Relaxed structures from a DFT study of interstitial B at the Frank partial of interstitial type in Si (Fd-3m)

They can include metastable forms and reference structures, such as a clean host or a free molecule. Learned potentials proposed many of the starting structures, and made any amorphous part.

The defect in the dipole's cell (BSi624, net moment 1 μB), relaxed in r2SCAN:
625
Lattice="20.0514 -20.3168 -0.0005 20.2121 20.3168 -0.0013 0 0 15.3992" pbc="T T T"
Si 23.076 -12.96 -0.001
Si 25.358 -12.411 0.028
Si 18.655 -9.758 0.027
Si 14.131 -9.143 0.014
Si 20.904 -9.015 0.046
Si 28.032 2.844 0.042
Si 25.591 6.813 0.038
Si 18.809 9.021 0.041
Si 25.593 9.203 0.007
Si 21.057 9.773 0.019
Si 14.335 12.395 0.024
Si 25.375 -10.07 0.066
Si 27.662 -9.551 0.11
Si 27.664 -7.174 0.128
Si 14.146 -6.755 0.051
Si 20.932 -6.664 0.085
Si 23.212 -5.982 0.104
Si 16.381 -5.89 0.075
Si 23.26 -3.605 0.14
Si 16.396 -3.512 0.124
Si 11.806 -2.804 0.127
Si 18.676 -2.736 0.132
Si 21.083 2.751 0.119
Si 23.375 3.527 0.095
Si 16.473 3.601 0.142
Si 23.363 5.913 0.06
Si 16.513 5.976 0.102
Si 9.785 6.544 0.138
Si 18.793 6.668 0.079
Si 12.054 7.119 0.125
Si 12.05 9.497 0.109
Si 14.33 10.049 0.062
Si 29.946 -6.658 0.163
Si 29.966 -4.294 0.237
Si 25.549 -2.905 0.164
Si 18.733 -0.364 0.193
Si 21.013 0.377 0.187
Si 14.183 2.888 0.171
Si 9.762 4.15 0.183
Si 25.565 -0.481 0.268
Si 14.185 0.471 0.284
Si 11.92 -0.294 0.433
Si 27.847 0.262 0.391
Si 8.282 -1.332 1.476
Si 31.35 1.373 1.548
Si 5.993 -1.133 1.6
Si 33.645 1.18 1.605
Si 19.699 -19.143 1.749
Si 33.719 -1.087 1.698
Si 5.936 1.127 1.658
Si 3.822 1.952 1.744
Si 37.759 1.985 1.726
Si 22.049 18.356 1.731
Si 19.895 19.162 1.749
Si 17.538 -15.989 1.838
Si 6.379 -4.752 1.848
Si 8.5 -3.624 1.848
Si 35.819 -1.937 1.753
Si 31.186 3.697 1.802
Si 22.115 16.016 1.835
Si 24.112 -16.068 1.876
Si 19.739 -15.206 1.86
Si 13.089 -13.189 1.875
Si 19.754 -12.875 1.906
Si 15.271 -12.219 1.898
Si 21.99 -12.152 1.927
Si 15.283 -9.862 1.934
Si 10.817 -9.551 1.902
Si 10.862 -7.173 1.897
Si 33.329 -4.734 1.902
Si 35.619 -4.242 1.878
Si 6.359 4.728 1.905
Si 33.315 4.797 1.856
Si 28.854 7.237 1.894
Si 22.208 9.032 1.946
Si 28.897 9.618 1.898
Si 24.432 9.901 1.928
Si 17.703 12.158 1.919
Si 24.431 12.258 1.892
Si 19.937 12.887 1.898
Si 26.612 13.241 1.874
Si 19.922 15.22 1.854
Si 26.445 -13.266 1.951
Si 28.749 -10.466 2.038
Si 22.015 -9.817 1.967
Si 24.291 -9.196 1.991
Si 17.511 -9.012 1.954
Si 24.315 -6.833 2.025
Si 17.53 -6.651 1.995
Si 26.597 -6.223 2.05
Si 12.986 -6.018 1.979
Si 19.793 -5.881 2.012
Si 12.976 -3.585 2.042
Si 24.53 2.747 2.027
Si 19.919 3.528 2.042
Si 26.807 3.596 1.973
Si 19.94 5.893 2.006
Si 26.751 6.046 1.955
Si 22.204 6.666 1.983
Si 15.403 6.819 2.025
Si 8.7 7.474 2.048
Si 15.42 9.184 1.989
Si 17.693 9.82 1.962
Si 10.972 10.395 2.048
Si 13.257 13.251 1.953
Si 31.02 -7.556 2.067
Si 26.633 -3.814 2.083
Si 19.828 -3.517 2.052
Si 28.912 -3.188 2.138
Si 22.118 -2.791 2.066
Si 15.239 -2.732 2.055
Si 22.155 -0.412 2.117
Si 17.587 0.422 2.123
Si 17.624 2.798 2.067
Si 10.801 3.146 2.142
Si 13.085 3.786 2.088
Si 13.124 6.188 2.051
Si 15.318 -0.339 2.18
Si 24.428 0.347 2.16
Si 28.825 -0.74 2.416
Si 10.877 0.712 2.435
Si 8.815 -0.065 3.338
Si 30.842 0.074 3.377
Si 5.005 -1.917 3.546
Si 32.521 -1.578 3.616
Si 7.135 1.593 3.58
Si 34.633 1.956 3.554
Si 20.723 -18.345 3.681
Si 2.844 -1.157 3.65
Si 36.817 -1.137 3.679
Si 2.813 1.155 3.665
Si 36.784 1.179 3.658
Si 18.902 18.357 3.691
Si 20.819 -16.003 3.779
Si 23.039 -15.271 3.803
Si 16.466 -15.22 3.779
Si 23.079 -12.958 3.847
Si 16.436 -12.897 3.817
Si 18.648 -12.097 3.834
Si 11.966 -10.213 3.825
Si 9.711 -6.523 3.811
Si 5.17 -4.204 3.761
Si 9.728 -4.134 3.795
Si 32.25 -3.874 3.824
Si 7.442 3.873 3.828
Si 29.981 4.191 3.779
Si 34.511 4.248 3.772
Si 29.999 6.584 3.809
Si 32.134 7.739 3.803
Si 27.748 10.267 3.824
Si 21.05 12.114 3.828
Si 27.788 12.633 3.801
Si 23.258 12.934 3.808
Si 16.618 12.956 3.847
Si 16.638 15.272 3.804
Si 23.213 15.254 3.767
Si 18.852 16.014 3.78
Si 25.36 -12.406 3.876
Si 25.378 -10.064 3.913
Si 18.656 -9.757 3.875
Si 14.126 -9.151 3.861
Si 20.905 -9.013 3.894
Si 14.143 -6.761 3.899
Si 20.931 -6.663 3.933
Si 16.379 -5.893 3.922
Si 27.923 2.829 3.948
Si 23.356 5.91 3.912
Si 18.795 6.667 3.929
Si 25.59 6.785 3.881
Si 18.809 9.02 3.89
Si 25.594 9.184 3.85
Si 21.057 9.771 3.868
Si 14.332 10.045 3.913
Si 14.342 12.391 3.877
Si 27.665 -9.542 3.956
Si 27.662 -7.16 3.97
Si 29.929 -6.587 3.983
Si 23.21 -5.98 3.952
Si 29.942 -4.186 4.027
Si 23.254 -3.603 3.989
Si 16.394 -3.514 3.972
Si 25.54 -2.898 4.014
Si 11.806 -2.806 3.977
Si 18.673 -2.737 3.98
Si 18.728 -0.365 4.039
Si 21.004 0.376 4.032
Si 21.075 2.75 3.972
Si 14.187 2.888 4.022
Si 23.361 3.527 3.952
Si 16.479 3.599 3.993
Si 9.759 4.148 4.032
Si 16.515 5.975 3.953
Si 9.785 6.541 3.987
Si 12.056 7.108 3.975
Si 12.056 9.48 3.959
Si 25.532 -0.472 4.121
Si 14.188 0.47 4.135
Si 11.922 -0.295 4.283
Si 27.79 0.293 4.26
Si 8.278 -1.333 5.323
Si 31.368 1.381 5.315
Si 5.988 -1.133 5.45
Si 5.929 1.128 5.51
Si 33.654 1.165 5.458
Si 19.723 -19.146 5.611
Si 35.813 -1.941 5.605
Si 33.705 -1.101 5.55
Si 3.812 1.95 5.596
Si 37.79 1.985 5.595
Si 22.057 18.354 5.593
Si 19.907 19.16 5.617
Si 24.104 -16.069 5.728
Si 17.56 -15.99 5.696
Si 19.753 -15.205 5.713
Si 13.091 -13.186 5.724
Si 15.274 -12.218 5.745
Si 10.819 -9.555 5.748
Si 10.863 -7.177 5.743
Si 6.378 -4.754 5.694
Si 35.618 -4.246 5.724
Si 8.498 -3.624 5.695
Si 31.195 3.679 5.703
Si 33.313 4.803 5.704
Si 28.854 7.229 5.746
Si 28.898 9.611 5.746
Si 24.429 12.262 5.733
Si 26.613 13.238 5.72
Si 19.928 15.217 5.71
Si 22.12 16.013 5.69
Si 26.442 -13.268 5.799
Si 19.757 -12.874 5.754
Si 21.991 -12.152 5.775
Si 15.282 -9.862 5.782
Si 22.014 -9.818 5.815
Si 24.29 -9.198 5.838
Si 17.51 -9.014 5.802
Si 17.527 -6.653 5.843
Si 12.987 -6.02 5.827
Si 33.326 -4.738 5.752
Si 6.353 4.727 5.755
Si 26.741 6.053 5.817
Si 22.204 6.667 5.837
Si 22.208 9.033 5.797
Si 15.422 9.182 5.84
Si 17.695 9.816 5.815
Si 24.43 9.906 5.765
Si 17.707 12.153 5.776
Si 19.94 12.885 5.752
Si 13.255 13.249 5.8
Si 28.746 -10.468 5.882
Si 31.013 -7.549 5.875
Si 24.311 -6.835 5.872
Si 26.593 -6.226 5.896
Si 19.789 -5.884 5.86
Si 26.627 -3.818 5.926
Si 12.977 -3.586 5.891
Si 19.822 -3.521 5.901
Si 22.108 -2.796 5.916
Si 15.241 -2.732 5.905
Si 24.501 2.743 5.897
Si 17.629 2.798 5.922
Si 19.926 3.528 5.902
Si 26.762 3.604 5.875
Si 13.085 3.785 5.938
Si 19.941 5.893 5.859
Si 13.125 6.186 5.904
Si 15.404 6.818 5.875
Si 8.698 7.472 5.895
Si 10.967 10.399 5.876
Si 28.905 -3.178 5.978
Si 22.129 -0.417 5.967
Si 15.323 -0.339 6.032
Si 24.387 0.342 6.011
Si 17.594 0.422 5.978
Si 10.8 3.146 5.991
Si 28.805 -0.725 6.263
Si 10.877 0.712 6.283
Si 8.815 -0.066 7.185
Si 30.835 0.122 7.162
Si 5.011 -1.919 7.399
Si 7.137 1.594 7.427
Si 34.629 1.958 7.406
Si 20.722 -18.346 7.549
Si 32.482 -1.567 7.461
Si 2.852 -1.157 7.508
Si 36.794 -1.137 7.537
Si 2.813 1.155 7.527
Si 36.777 1.178 7.509
Si 18.885 18.358 7.548
Si 20.81 -16.005 7.642
Si 16.47 -15.218 7.625
Si 7.579 -7.681 7.65
Si 5.173 -4.207 7.611
Si 9.729 -4.132 7.642
Si 34.516 4.252 7.619
Si 23.217 15.249 7.621
Si 18.848 16.014 7.63
Si 23.032 -15.275 7.658
Si 23.073 -12.963 7.698
Si 16.439 -12.896 7.665
Si 25.354 -12.415 7.724
Si 18.649 -12.098 7.682
Si 11.968 -10.208 7.674
Si 18.654 -9.759 7.723
Si 14.129 -9.149 7.71
Si 20.901 -9.019 7.743
Si 14.145 -6.759 7.748
Si 9.713 -6.519 7.656
Si 32.239 -3.874 7.668
Si 7.443 3.875 7.676
Si 30.001 4.187 7.69
Si 30.01 6.583 7.658
Si 25.581 6.831 7.723
Si 32.14 7.745 7.653
Si 18.81 9.021 7.744
Si 25.59 9.214 7.692
Si 21.058 9.773 7.72
Si 27.754 10.273 7.671
Si 21.052 12.115 7.681
Si 14.337 12.392 7.727
Si 23.263 12.928 7.66
Si 16.613 12.958 7.698
Si 16.634 15.274 7.654
Si 25.369 -10.075 7.761
Si 27.657 -9.557 7.802
Si 27.651 -7.181 7.813
Si 20.924 -6.669 7.781
Si 29.928 -6.644 7.803
Si 23.201 -5.993 7.8
Si 16.381 -5.892 7.772
Si 29.943 -4.274 7.819
Si 23.241 -3.617 7.837
Si 16.396 -3.513 7.823
Si 11.807 -2.804 7.825
Si 18.676 -2.736 7.832
Si 21.085 2.751 7.837
Si 27.933 2.82 7.813
Si 23.378 3.53 7.833
Si 16.475 3.6 7.842
Si 23.361 5.917 7.769
Si 16.514 5.976 7.803
Si 9.784 6.544 7.836
Si 18.794 6.668 7.781
Si 12.052 7.119 7.822
Si 12.049 9.497 7.803
Si 14.33 10.046 7.763
Si 25.524 -2.928 7.861
Si 18.736 -0.364 7.898
Si 21.017 0.376 7.899
Si 14.185 2.887 7.872
Si 9.76 4.149 7.881
Si 25.486 -0.501 7.956
Si 14.188 0.47 7.984
Si 11.922 -0.294 8.132
Si 27.718 0.243 8.1
Si 31.363 1.43 9.112
Si 8.285 -1.333 9.173
Si 5.997 -1.134 9.3
Si 33.638 1.174 9.304
Si 33.65 -1.09 9.409
Si 5.938 1.127 9.36
Si 3.824 1.952 9.448
Si 22.051 18.355 9.442
Si 19.695 -19.143 9.471
Si 6.381 -4.754 9.544
Si 8.502 -3.625 9.545
Si 35.768 -1.93 9.462
Si 37.752 1.984 9.462
Si 22.116 16.013 9.54
Si 19.899 19.162 9.468
Si 24.11 -16.067 9.578
Si 17.521 -15.991 9.565
Si 19.726 -15.212 9.572
Si 26.443 -13.266 9.65
Si 13.104 -13.17 9.574
Si 19.743 -12.883 9.608
Si 15.282 -12.211 9.594
Si 21.978 -12.166 9.626
Si 15.288 -9.855 9.631
Si 10.824 -9.542 9.597
Si 10.864 -7.168 9.59
Si 33.319 -4.733 9.597
Si 35.61 -4.239 9.573
Si 31.212 3.725 9.639
Si 6.358 4.728 9.605
Si 33.331 4.817 9.554
Si 26.746 6.119 9.642
Si 28.888 7.244 9.603
Si 22.209 9.036 9.648
Si 28.906 9.62 9.596
Si 24.434 9.902 9.624
Si 17.703 12.159 9.628
Si 24.433 12.258 9.589
Si 19.937 12.887 9.602
Si 26.615 13.238 9.569
Si 13.249 13.253 9.649
Si 19.922 15.22 9.562
Si 28.745 -10.465 9.733
Si 21.998 -9.835 9.667
Si 24.272 -9.226 9.688
Si 17.514 -9.01 9.652
Si 31.006 -7.537 9.734
Si 24.283 -6.873 9.721
Si 17.531 -6.648 9.693
Si 26.559 -6.284 9.744
Si 12.99 -6.015 9.676
Si 19.793 -5.882 9.712
Si 12.977 -3.583 9.74
Si 26.815 3.713 9.692
Si 19.94 5.894 9.709
Si 22.203 6.672 9.688
Si 15.402 6.82 9.725
Si 8.698 7.475 9.745
Si 15.419 9.185 9.69
Si 17.692 9.821 9.666
Si 10.965 10.408 9.731
Si 26.582 -3.901 9.768
Si 19.83 -3.516 9.753
Si 28.874 -3.387 9.751
Si 22.12 -2.794 9.771
Si 15.242 -2.731 9.755
Si 22.165 -0.41 9.834
Si 17.59 0.423 9.828
Si 17.622 2.798 9.77
Si 24.561 2.757 9.774
Si 10.8 3.147 9.84
Si 19.914 3.529 9.75
Si 13.084 3.788 9.786
Si 13.123 6.192 9.751
Si 28.705 -1.044 9.941
Si 15.32 -0.338 9.882
Si 24.447 0.342 9.89
Si 10.879 0.713 10.133
Si 30.636 -0.052 10.695
Si 8.819 -0.067 11.036
Si 5.015 -1.92 11.247
Si 32.39 -1.549 11.311
Si 7.142 1.594 11.278
Si 34.551 1.976 11.274
Si 20.728 -18.344 11.392
Si 2.856 -1.158 11.353
Si 36.779 -1.127 11.381
Si 2.817 1.155 11.371
Si 36.716 1.188 11.375
Si 18.872 18.364 11.395
Si 20.816 -16.003 11.486
Si 23.037 -15.273 11.505
Si 16.413 -15.226 11.499
Si 23.074 -12.961 11.548
Si 16.424 -12.903 11.524
Si 18.637 -12.105 11.536
Si 12.001 -10.14 11.525
Si 7.579 -7.68 11.499
Si 9.715 -6.521 11.508
Si 5.174 -4.208 11.46
Si 9.73 -4.133 11.493
Si 32.226 -3.868 11.51
Si 7.445 3.875 11.526
Si 34.433 4.269 11.531
Si 30.118 6.74 11.526
Si 32.211 7.845 11.512
Si 27.753 10.274 11.52
Si 21.052 12.116 11.53
Si 23.263 12.929 11.51
Si 16.608 12.969 11.55
Si 16.621 15.288 11.509
Si 23.217 15.25 11.47
Si 18.839 16.019 11.48
Si 25.356 -12.413 11.576
Si 25.37 -10.074 11.613
Si 18.646 -9.766 11.577
Si 14.154 -9.114 11.562
Si 20.893 -9.029 11.596
Si 14.157 -6.736 11.6
Si 20.917 -6.681 11.635
Si 16.39 -5.88 11.623
Si 28.174 3.372 11.605
Si 23.362 5.918 11.615
Si 18.793 6.669 11.63
Si 25.592 6.808 11.587
Si 18.809 9.021 11.592
Si 25.595 9.199 11.552
Si 21.057 9.774 11.57
Si 14.328 10.05 11.613
Si 14.333 12.397 11.577
Si 27.659 -9.556 11.657
Si 27.651 -7.18 11.67
Si 29.925 -6.625 11.678
Si 23.193 -6.015 11.654
Si 29.93 -4.246 11.713
Si 23.234 -3.647 11.691
Si 16.401 -3.505 11.673
Si 25.517 -2.977 11.715
Si 11.807 -2.804 11.676
Si 18.68 -2.732 11.682
Si 18.734 -0.361 11.744
Si 21.013 0.379 11.742
Si 21.075 2.752 11.676
Si 14.183 2.889 11.721
Si 23.36 3.534 11.664
Si 16.473 3.601 11.692
Si 9.761 4.15 11.731
Si 16.513 5.977 11.653
Si 9.784 6.545 11.686
Si 12.053 7.12 11.672
Si 12.049 9.498 11.654
Si 14.187 0.471 11.834
Si 30.285 4.434 11.752
Si 25.513 -0.573 11.851
Si 11.922 -0.294 11.982
Si 29.331 1.394 12.023
Si 27.851 -0.394 12.058
Si 8.285 -1.334 13.024
Si 5.997 -1.134 13.149
Si 33.432 1.228 13.129
Si 33.582 -1.04 13.232
Si 5.938 1.127 13.208
Si 19.704 -19.144 13.309
Si 35.716 -1.89 13.288
Si 3.825 1.952 13.294
Si 37.765 1.986 13.293
Si 22.056 18.353 13.286
Si 19.906 19.162 13.306
Si 24.111 -16.067 13.427
Si 17.541 -15.988 13.398
Si 19.74 -15.206 13.414
Si 13.093 -13.197 13.437
Si 10.864 -7.165 13.447
Si 6.381 -4.755 13.394
Si 33.303 -4.724 13.449
Si 35.588 -4.209 13.421
Si 8.502 -3.626 13.395
Si 31.196 1.894 13.396
Si 33.124 4.784 13.443
Si 28.877 7.275 13.447
Si 24.433 12.258 13.439
Si 26.616 13.237 13.42
Si 19.922 15.221 13.407
Si 22.117 16.013 13.388
Si 26.443 -13.266 13.501
Si 19.75 -12.876 13.456
Si 15.267 -12.221 13.454
Si 21.986 -12.156 13.477
Si 15.282 -9.861 13.487
Si 22.009 -9.823 13.517
Si 10.824 -9.538 13.451
Si 24.287 -9.207 13.542
Si 17.509 -9.013 13.506
Si 17.529 -6.651 13.546
Si 12.99 -6.013 13.529
Si 26.818 3.654 13.549
B 31.248 3.914 13.497
Si 6.359 4.728 13.455
Si 26.758 6.088 13.52
Si 22.204 6.671 13.535
Si 22.209 9.035 13.497
Si 15.419 9.184 13.539
Si 28.897 9.642 13.454
Si 17.692 9.82 13.514
Si 24.434 9.901 13.475
Si 17.703 12.157 13.473
Si 19.937 12.888 13.45
Si 13.247 13.259 13.5
Si 28.746 -10.467 13.587
Si 31.008 -7.541 13.594
Si 24.309 -6.848 13.578
Si 26.593 -6.246 13.604
Si 19.791 -5.884 13.563
Si 26.633 -3.846 13.641
Si 12.977 -3.581 13.592
Si 19.828 -3.518 13.603
Si 22.118 -2.796 13.617
Si 15.242 -2.73 13.605
Si 24.549 2.75 13.569
Si 17.622 2.799 13.619
Si 19.916 3.529 13.597
Si 13.084 3.789 13.637
Si 19.94 5.894 13.557
Si 13.122 6.192 13.601
Si 15.402 6.82 13.574
Si 8.699 7.474 13.597
Si 10.966 10.405 13.585
Si 22.156 -0.413 13.671
Si 15.32 -0.337 13.731
Si 24.43 0.345 13.726
Si 17.59 0.423 13.676
Si 10.8 3.148 13.691
Si 28.952 -3.356 13.755
Si 10.877 0.713 13.983
Si 28.913 -1.007 14.093
Si 8.818 -0.067 14.887
Si 30.845 0.152 14.954
Si 5.013 -1.92 15.096
Si 7.141 1.594 15.128
Si 34.553 1.964 15.055
Si 20.728 -18.344 15.235
Si 32.482 -1.551 15.198
Si 2.855 -1.157 15.2
Si 36.776 -1.128 15.206
Si 2.818 1.155 15.217
Si 36.72 1.189 15.191
Si 30.132 4.237 15.181
Si 18.87 18.364 15.225
Si 20.818 -16.003 15.332
Si 16.435 -15.223 15.321
Si 5.174 -4.208 15.31
Si 9.729 -4.131 15.346
Si 34.465 4.262 15.289
Si 23.217 15.249 15.319
Si 16.621 15.288 15.342
Si 18.839 16.02 15.325
Si 23.039 -15.272 15.354
Si 16.434 -12.899 15.369
Si 18.646 -12.098 15.386
Si 11.971 -10.194 15.379
Si 7.576 -7.674 15.356
Si 9.713 -6.518 15.362
Si 32.243 -3.864 15.382
Si 7.446 3.875 15.377
Si 30.015 6.613 15.365
Si 32.139 7.765 15.355
Si 27.748 10.282 15.378
Si 21.052 12.115 15.378
Si 23.263 12.928 15.36
Si 16.609 12.968 15.39
